Relaxed point defects in RuTaO5 (P2/c)

Each is one defect in a periodic cell, named by the atoms that it adds and removes. Nearby atoms may have rearranged, and its site needn't be the most stable one. Unless it was free, the lattice is the bulk crystal's, which may come from another functional.

One O vacancy (O79Ru16Ta16), relaxed in r2SCAN:
111
Lattice="-11.3764 0 -5.1691 13.8153 0 -5.3213 15.0348 -9.5726 -10.5665" pbc="T T T"
O 17.155 -9.154 -19.754
O 12.015 -9.239 -18.65
O 19.182 -9.219 -17.754
O 13.042 -6.808 -17.765
Ta 21.058 -8.371 -17.239
O 10.305 -7.633 -17.05
Ta 12.091 -8.386 -17.027
O 13.923 -9.22 -16.505
O 14.973 -6.918 -15.705
O 21.106 -9.21 -15.598
O 8.502 -9.248 -15.517
O 12.446 -7.547 -15.127
Ru 14.266 -8.349 -14.705
O 15.961 -9.121 -14.558
O 9.641 -6.701 -14.462
Ta 7.862 -5.992 -14.515
Ta 11.421 -6.006 -14.41
Ru 5.01 -8.354 -14.215
Ru 17.615 -8.44 -14.127
O 13.311 -5.144 -13.877
O 19.445 -7.563 -13.83
O 6.852 -7.536 -13.785
O 10.791 -9.248 -13.401
O 10.798 -4.458 -13.401
O 16.939 -6.942 -13.285
O 4.326 -6.917 -13.219
O 14.343 -7.463 -13.076
O 1.734 -7.464 -13.014
O 7.891 -5.094 -12.906
O 11.82 -6.81 -12.516
O 5.404 -4.341 -12.497
O 17.957 -9.289 -12.398
Ru 13.671 -6.014 -12.093
Ru 1.057 -6.018 -12.023
Ta 19.937 -8.32 -11.94
O 9.017 -7.649 -11.858
O 15.337 -5.214 -11.885
Ta 7.318 -3.52 -11.907
Ta 10.798 -8.347 -11.794
O 2.726 -5.262 -11.776
Ta 10.861 -3.58 -11.783
O 9.08 -2.846 -11.819
Ru 17.013 -6.004 -11.654
Ru 4.455 -5.897 -11.678
Ru 4.403 -1.237 -11.573
O 12.697 -9.216 -11.265
O 12.711 -4.431 -11.26
O 6.144 -6.86 -11.152
O 18.859 -6.818 -11.24
O 0.101 -4.437 -11.181
O 6.259 -2.038 -11.15
O 10.181 -5.114 -10.779
O 16.332 -7.465 -10.682
O -2.412 -5.118 -10.7
O 3.707 -2.699 -10.601
O 13.731 -6.9 -10.458
O 19.88 -4.464 -10.367
O 1.131 -2.121 -10.376
O 7.23 -4.497 -10.332
O 11.201 -7.548 -9.901
O 17.365 -5.14 -9.879
O 11.213 -2.757 -9.892
O 4.707 -5.184 -9.83
O -1.392 -2.765 -9.825
O 4.747 -0.379 -9.762
Ru 13.047 -8.349 -9.48
Ru 13.063 -3.555 -9.459
Ru 0.457 -3.568 -9.394
Ta 6.632 -6.017 -9.283
Ta 6.63 -1.221 -9.274
O 8.41 -6.701 -9.231
Ta 10.196 -6.003 -9.169
O 2.111 -4.386 -9.162
O 14.727 -4.349 -9.241
O 8.414 -1.922 -9.22
Ta 10.193 -1.227 -9.162
Ta -2.377 -1.217 -9.096
Ru 3.788 -3.577 -8.973
Ru 16.412 -3.527 -9.045
O 12.088 -5.139 -8.637
O -0.502 -0.36 -8.566
O 5.639 -2.778 -8.547
O 9.564 -4.464 -8.159
O 15.743 -2.081 -8.075
O 3.128 -2.12 -7.99
O 0.537 -2.674 -7.753
O 13.126 -2.669 -7.823
O 6.656 -5.117 -7.681
O 6.664 -0.338 -7.647
O 10.593 -2.029 -7.276
O 4.149 -4.442 -7.175
O -1.985 -2.023 -7.204
Ru -0.135 -1.234 -6.776
Ru 12.438 -1.224 -6.839
Ta 6.033 -3.568 -6.656
O 7.813 -2.879 -6.598
O 1.526 -0.398 -6.576
Ta 9.594 -3.575 -6.544
Ru 3.189 -1.238 -6.355
O 5.045 -2.016 -5.916
O -3.638 -0.327 -5.451
O 8.964 -0.322 -5.537
O 2.504 -2.656 -5.379
O -0.075 -2.112 -5.136
O 3.548 -0.317 -4.573
O 7.211 -1.898 -3.971
Ta 5.444 -1.186 -4.039
O 4.465 -2.73 -3.301
O -1.723 -0.354 -3.314
O 5.439 -0.3 -2.411
O 0.291 -0.427 -1.307
